Relaxed crystal structures

TlS (I4/mcm), relaxed in r2SCAN+rVV10:
{"group": "I4/mcm", "cell": {"a": 7.761, "c": 6.855}, "sites": [["Tl", "4a", 0, 0, 0.25], ["Tl", "4b", 0, 0.5, 0.25], ["S", "8h", 0.1745, 0.6745, 0]]}

TlInS2 (I4/mcm), relaxed in r2SCAN+rVV10:
{"group": "I4/mcm", "cell": {"a": 7.793, "c": 6.664}, "sites": [["Tl", "4a", 0, 0, 0.25], ["In", "4b", 0, 0.5, 0.25], ["S", "8h", 0.1685, 0.6685, 0]]}

Tl3SbS3 (R3m), relaxed in r2SCAN+rVV10:
{"group": "R3m", "cell": {"a": 8.794, "c": 8.752}, "sites": [["Tl", "9b", 0.2035, 0.7965, 0.22], ["Sb", "3a", 0, 0, -0.0133], ["S", "9b", 0.1415, 0.8585, 0.8539]]}

Tl3AsS3 (R3m), relaxed in r2SCAN+rVV10:
{"group": "R3m", "cell": {"a": 9.561, "c": 7.005}, "sites": [["Tl", "9b", 0.1289, 0.8711, 0.419], ["As", "3a", 0, 0, -0.0059], ["S", "9b", 0.1227, 0.8773, 0.8535]]}
